Relaxed structures: Pnma BiCuS2(001) on Pnma Sn2S3(001)

3 cells of BiCuS2(001) on 2 of Sn2S3(001), with [010] along [010]; the film is strained by −3.4% and −3.5% in the plane and +3.8% along its normal. The learned potential PET-MAD placed the film on the substrate, for up to three pairs of terminations. DFT then relaxed up to 6 Å on each side of the interface, with the rest of the substrate held and the rest of the film rigid, and the same atoms of each slab alone.

The interface (24 Bi, 24 Cu, 96 S and 32 Sn atoms), relaxed in r2SCAN+rVV10:
176
Lattice="3.7552 0 0 0 17.9088 0 0 0 71.68" pbc="T T F"
S 2.814 7.045 7.16
S 2.814 15.999 7.16
Sn 0.939 8.735 7.874
Sn 0.939 17.689 7.874
S 0.934 4.22 8.629
S 0.934 13.174 8.629
Sn 2.815 5.845 9.367
Sn 2.815 14.8 9.367
S 2.813 1.445 10.143
S 2.813 10.399 10.143
S 0.938 7.45 10.168
S 0.938 16.405 10.168
Sn 0.938 3.029 10.893
Sn 0.938 11.983 10.893
S 2.816 4.663 11.657
S 2.816 13.617 11.657
Sn 2.816 0.169 12.537
Sn 2.816 9.124 12.537
S 0.939 1.918 13.156
S 0.939 10.872 13.156
S 0.939 6.395 14.223
S 0.939 15.349 14.223
Sn 2.816 4.647 14.842
Sn 2.816 13.601 14.842
S 2.816 0.178 15.714
S 2.816 9.132 15.714
Sn 0.939 7.49 16.483
Sn 0.939 16.444 16.483
S 0.939 3.023 17.16
S 0.939 11.977 17.16
S 2.816 5.931 17.27
S 2.816 14.886 17.27
Sn 2.816 1.464 17.947
Sn 2.816 10.419 17.947
S 0.939 8.777 18.717
S 0.939 17.731 18.717
Sn 0.939 4.308 19.589
Sn 0.939 13.262 19.589
S 2.816 2.559 20.207
S 2.816 11.514 20.207
S 2.816 7.037 21.275
S 2.816 15.991 21.275
Sn 0.939 8.785 21.893
Sn 0.939 17.739 21.893
S 0.939 4.3 22.765
S 0.939 13.254 22.765
Sn 2.816 5.942 23.535
Sn 2.816 14.896 23.535
S 2.816 1.454 24.212
S 2.816 10.409 24.212
S 0.939 7.5 24.322
S 0.939 16.455 24.322
Sn 0.939 3.013 24.999
Sn 0.939 11.967 24.999
S 2.816 4.655 25.768
S 2.816 13.609 25.768
Sn 2.816 0.169 26.64
Sn 2.816 9.124 26.64
S 0.939 1.918 27.259
S 0.939 10.872 27.259
S 0.939 6.395 28.326
S 0.939 15.349 28.326
Sn 2.816 4.647 28.945
Sn 2.816 13.601 28.945
S 2.821 0.194 29.812
S 2.815 9.148 29.855
Sn 0.941 16.464 30.537
Sn 0.939 7.518 30.642
S 0.938 12.023 31.227
S 2.816 14.867 31.29
S 2.817 5.946 31.409
S 0.949 2.875 31.494
Sn 2.815 10.473 32.103
Sn 2.826 1.234 32.153
S 0.948 17.482 32.84
S 0.938 8.865 32.901
Sn 0.926 13.661 33.405
Sn 0.957 3.941 33.965
S 2.803 12.028 34.163
S 2.839 2.123 34.497
S 2.899 16.389 36.031
Cu 2.888 0.746 36.388
Cu 2.884 12.277 36.538
S 2.91 4.47 36.565
S 2.934 10.004 36.595
Cu 2.925 6.572 37.142
S 1.008 13.24 37.401
S 1.013 1.303 37.675
Bi 1.022 15.776 37.763
S 1.046 7.362 37.921
Bi 1.028 3.776 38.322
Bi 1.057 9.892 38.367
Bi 2.913 0.515 40.167
Bi 2.912 6.54 40.214
Bi 2.915 12.607 40.184
S 2.913 15.096 40.544
S 2.913 3.039 40.63
S 2.918 9.043 40.69
Cu 1.039 3.752 41.771
Cu 1.039 9.722 41.771
Cu 1.039 15.692 41.771
S 1.034 0.033 41.948
S 1.034 6.003 41.948
S 1.034 11.973 41.948
S 1.035 3.019 43.93
S 1.035 8.989 43.93
S 1.035 14.959 43.93
Cu 1.036 0.766 44.101
Cu 1.036 6.736 44.101
Cu 1.036 12.706 44.101
S 2.912 0.097 45.242
S 2.912 6.066 45.242
S 2.912 12.036 45.242
Bi 2.915 3.549 45.709
Bi 2.915 9.518 45.709
Bi 2.915 15.488 45.709
Bi 1.04 0.871 47.637
Bi 1.04 6.841 47.637
Bi 1.04 12.81 47.637
S 1.034 4.323 48.101
S 1.034 10.293 48.101
S 1.034 16.262 48.101
Cu 2.912 3.646 49.24
Cu 2.912 9.616 49.24
Cu 2.912 15.585 49.24
S 2.917 1.397 49.416
S 2.917 7.366 49.416
S 2.917 13.336 49.416
S 2.914 4.382 51.393
S 2.914 10.351 51.393
S 2.914 16.321 51.393
Cu 2.915 0.664 51.57
Cu 2.915 6.634 51.57
Cu 2.915 12.603 51.57
S 1.037 1.334 52.709
S 1.037 7.304 52.709
S 1.037 13.274 52.709
Bi 1.034 3.853 53.171
Bi 1.034 9.823 53.171
Bi 1.034 15.792 53.171
Bi 2.91 0.558 55.095
Bi 2.91 6.528 55.095
Bi 2.91 12.497 55.095
S 2.916 3.076 55.562
S 2.916 9.046 55.562
S 2.916 15.015 55.562
Cu 1.039 3.752 56.699
Cu 1.039 9.722 56.699
Cu 1.039 15.692 56.699
S 1.034 0.033 56.876
S 1.034 6.003 56.876
S 1.034 11.973 56.876
S 1.035 3.019 58.858
S 1.035 8.989 58.858
S 1.035 14.959 58.858
Cu 1.036 0.766 59.03
Cu 1.036 6.736 59.03
Cu 1.036 12.706 59.03
S 2.913 0.119 60.198
S 2.913 6.089 60.198
S 2.913 12.059 60.198
Bi 2.91 3.567 60.605
Bi 2.91 9.536 60.605
Bi 2.91 15.506 60.605
Bi 1.04 0.799 62.74
Bi 1.04 6.769 62.74
Bi 1.04 12.739 62.74
S 1.036 4.234 63.109
S 1.036 10.203 63.109
S 1.036 16.173 63.109
Cu 2.914 3.281 63.793
Cu 2.914 9.251 63.793
Cu 2.914 15.22 63.793
S 2.917 1.209 64.534
S 2.917 7.179 64.534
S 2.917 13.148 64.534

The strained slab of Pnma BiCuS2(001) alone (24 Bi, 24 Cu and 48 S atoms), relaxed in r2SCAN+rVV10:
96
Lattice="3.7552 0 0 0 17.9088 0 0 0 43.2" pbc="T T F"
S 2.917 4.248 7.479
S 2.917 10.218 7.479
S 2.917 16.187 7.479
Cu 2.916 0.371 8.185
Cu 2.916 6.34 8.185
Cu 2.916 12.31 8.185
S 1.038 1.302 8.869
S 1.038 7.271 8.869
S 1.038 13.241 8.869
Bi 1.04 3.838 9.264
Bi 1.04 9.808 9.264
Bi 1.04 15.778 9.264
Bi 2.915 0.616 11.399
Bi 2.915 6.585 11.399
Bi 2.915 12.555 11.399
S 2.918 3.13 11.782
S 2.918 9.1 11.782
S 2.918 15.069 11.782
Cu 1.042 3.779 12.964
Cu 1.042 9.748 12.964
Cu 1.042 15.718 12.964
S 1.038 0.06 13.141
S 1.038 6.029 13.141
S 1.038 11.999 13.141
S 1.038 3.046 15.123
S 1.038 9.015 15.123
S 1.038 14.985 15.123
Cu 1.039 0.793 15.295
Cu 1.039 6.762 15.295
Cu 1.039 12.732 15.295
S 2.916 0.123 16.436
S 2.916 6.092 16.436
S 2.916 12.062 16.436
Bi 2.918 3.575 16.903
Bi 2.918 9.544 16.903
Bi 2.918 15.514 16.903
Bi 1.044 0.897 18.831
Bi 1.044 6.867 18.831
Bi 1.044 12.836 18.831
S 1.037 4.349 19.294
S 1.037 10.319 19.294
S 1.037 16.288 19.294
Cu 2.915 3.672 20.433
Cu 2.915 9.642 20.433
Cu 2.915 15.612 20.433
S 2.92 1.423 20.61
S 2.92 7.393 20.61
S 2.92 13.362 20.61
S 2.917 4.408 22.587
S 2.917 10.377 22.587
S 2.917 16.347 22.587
Cu 2.918 0.69 22.764
Cu 2.918 6.66 22.764
Cu 2.918 12.63 22.764
S 1.041 1.361 23.903
S 1.041 7.33 23.903
S 1.041 13.3 23.903
Bi 1.037 3.879 24.365
Bi 1.037 9.849 24.365
Bi 1.037 15.818 24.365
Bi 2.913 0.584 26.288
Bi 2.913 6.554 26.288
Bi 2.913 12.523 26.288
S 2.919 3.102 26.756
S 2.919 9.072 26.756
S 2.919 15.041 26.756
Cu 1.042 3.779 27.893
Cu 1.042 9.748 27.893
Cu 1.042 15.718 27.893
S 1.038 0.06 28.07
S 1.038 6.029 28.07
S 1.038 11.999 28.07
S 1.038 3.046 30.052
S 1.038 9.015 30.052
S 1.038 14.985 30.052
Cu 1.039 0.793 30.224
Cu 1.039 6.762 30.224
Cu 1.039 12.732 30.224
S 2.916 0.146 31.392
S 2.916 6.115 31.392
S 2.916 12.085 31.392
Bi 2.914 3.593 31.798
Bi 2.914 9.562 31.798
Bi 2.914 15.532 31.798
Bi 1.043 0.826 33.934
Bi 1.043 6.795 33.934
Bi 1.043 12.765 33.934
S 1.039 4.26 34.303
S 1.039 10.229 34.303
S 1.039 16.199 34.303
Cu 2.917 3.308 34.987
Cu 2.917 9.277 34.987
Cu 2.917 15.247 34.987
S 2.92 1.236 35.727
S 2.92 7.205 35.727
S 2.92 13.175 35.727
